Relaxed structures from a DFT study of the aqueous equilibrium [Zn(SO4)(H2O)5] + SO4²⁻ ⇌ [Zn(SO4)2(H2O)4]²⁻ + H2O; ligand, in any protonation state: sulfate

They can include metastable forms and fragments. Learned potentials proposed many of the starting structures.

A dissolved species (8 H, 12 O, 2 S and 1 Zn atoms, charge -2, singlet), relaxed in B3LYP-D4 in a continuum of water:
23
pbc="F F F"
Zn -0.001 0 0.001
O -2.071 0.223 -0.159
S -2.903 -0.284 -1.314
O -4.312 0.05 -1.078
O -2.401 0.365 -2.56
O -2.71 -1.758 -1.411
O 2.069 -0.219 0.157
S 2.903 0.284 1.313
O 2.704 1.758 1.417
O 2.405 -0.372 2.556
O 4.312 -0.044 1.071
O 0.142 2.039 0.704
O -0.196 -0.676 2.036
O 0.197 0.676 -2.035
O -0.144 -2.038 -0.704
H 0.727 -0.603 2.404
H 1.097 2.127 0.975
H 0.01 2.673 -0.018
H -0.745 -0.085 2.575
H -0.725 0.6 -2.405
H 0.748 0.086 -2.572
H -0.007 -2.672 0.018
H -1.099 -2.129 -0.971

A dissolved species (6 H, 11 O, 2 S and 1 Zn atoms, charge -2, singlet), relaxed in B3LYP-D4 in a continuum of water:
20
pbc="F F F"
Zn 0.447 -0.069 0.394
O 0.86 1.853 -0.103
S 1.129 2.231 -1.552
O -0.008 1.738 -2.374
O 2.385 1.545 -1.966
O 1.263 3.687 -1.639
O -1.163 0.507 1.544
S -2.382 -0.386 1.684
O -1.937 -1.655 2.329
O -2.899 -0.671 0.318
O -3.384 0.302 2.502
O -0.697 -0.644 -1.246
O 2.365 -0.578 -0.354
O 0.642 -1.682 1.694
H 2.404 -1.435 -0.806
H -1.616 -0.659 -0.869
H -0.285 -1.859 2.02
H 0.962 -2.503 1.287
H 2.542 0.117 -1.045
H -0.628 0.161 -1.819

A dissolved species (8 H, 12 O, 2 S and 1 Zn atoms, charge -2, singlet), relaxed in B3LYP-D4 in a continuum of water:
23
pbc="F F F"
Zn -0.017 0.426 -0.159
O -0.067 -0.752 -1.883
S -1.202 -1.68 -2.25
O -1.362 -2.676 -1.156
O -2.444 -0.86 -2.362
O -0.893 -2.339 -3.525
O 1.973 -0.026 0.253
S 2.49 -0.412 1.621
O 3.929 -0.685 1.53
O 1.741 -1.613 2.079
O 2.22 0.726 2.548
O -0.07 1.704 1.586
O -2.011 1.089 -0.604
O -0.73 -1.22 1.037
O 0.723 2.085 -1.337
H -2.339 0.421 -1.269
H 1.517 2.488 -0.949
H 0.099 -1.536 1.478
H -0.812 1.49 2.174
H -0.97 -1.902 0.361
H 0.083 2.811 -1.418
H -2.608 1.019 0.158
H 0.752 1.444 2.087

A dissolved species (8 H, 12 O, 2 S and 1 Zn atoms, charge -2, singlet), relaxed in B3LYP-D4 in a continuum of water:
23
pbc="F F F"
Zn -0.066 -0.265 0.297
O 0.062 1.602 1.222
S 1.338 2.402 1.357
O 2.313 1.58 2.133
O 1.876 2.651 -0.009
O 1.045 3.662 2.05
O -1.81 0.215 -0.739
S -2.024 -0.072 -2.208
O -3.363 0.387 -2.597
O -1.885 -1.543 -2.412
O -0.967 0.638 -2.978
O 1.173 0.397 -1.334
O -1.335 -0.947 1.915
O 1.627 -0.902 1.457
O -0.077 -2.244 -0.585
H 0.517 0.583 -2.052
H 1.5 1.277 -1.018
H -0.918 -1.625 2.471
H -2.16 -1.349 1.597
H 2.307 -1.331 0.915
H 2.032 -0.049 1.78
H -0.767 -2.161 -1.299
H -0.418 -2.905 0.037

A dissolved species with 12 outer waters (32 H, 24 O, 2 S and 1 Zn atoms, charge -2, singlet), relaxed in B3LYP-D4 in a continuum of water:
59
pbc="F F F"
Zn -0.376 -0.405 0.135
O -2.462 -0.292 0.193
S -3.366 -0.853 -0.867
O -4.746 -0.383 -0.584
O -2.92 -0.335 -2.191
O -3.289 -2.328 -0.841
O 1.721 -0.42 0.163
S 2.608 0.563 0.882
O 2.273 1.934 0.435
O 2.364 0.425 2.341
O 4.01 0.234 0.548
O -0.482 1.744 0.246
O -0.246 -0.551 2.294
O -0.221 -0.266 -1.998
O -0.576 -2.526 -0.122
H 0.686 -0.298 2.49
H 0.425 2.102 0.147
H -1.056 2.084 -0.492
H -0.771 0.2 2.668
H -1.119 -0.468 -2.344
H 0.438 -0.919 -2.362
H -0.385 -2.989 0.73
H -1.522 -2.69 -0.331
O -4.681 2.401 -0.241
H -4.545 2.566 0.705
H -4.773 1.422 -0.312
O 3.881 -0.121 -2.342
H 3.508 0.785 -2.466
H 4.057 -0.152 -1.38
O -2.269 2.412 -1.681
H -3.084 2.604 -1.163
H -2.434 1.501 -2.008
O 0.22 2.147 -3.264
H -0.487 2.69 -2.876
H 0.085 1.27 -2.834
O -1.318 1.898 2.914
H -0.466 2.189 3.316
H -1.157 2.009 1.952
O 1.251 2.467 3.841
H 1.709 1.797 3.282
H 1.581 3.322 3.526
O 5.047 -2.125 1.554
H 4.742 -1.236 1.255
H 5.142 -2.046 2.515
O 2.784 2.442 -2.279
H 1.874 2.417 -2.66
H 2.637 2.347 -1.314
O 0.318 -3.414 2.319
H 0.112 -2.509 2.62
H 1.209 -3.336 1.897
O 1.783 -1.825 -2.856
H 1.878 -2.576 -2.25
H 2.558 -1.238 -2.656
O 2.535 -3.071 0.723
H 3.436 -2.895 1.074
H 2.226 -2.186 0.433
O -6.757 -2.236 -0.18
H -6.044 -1.572 -0.319
H -7.546 -1.709 0.015
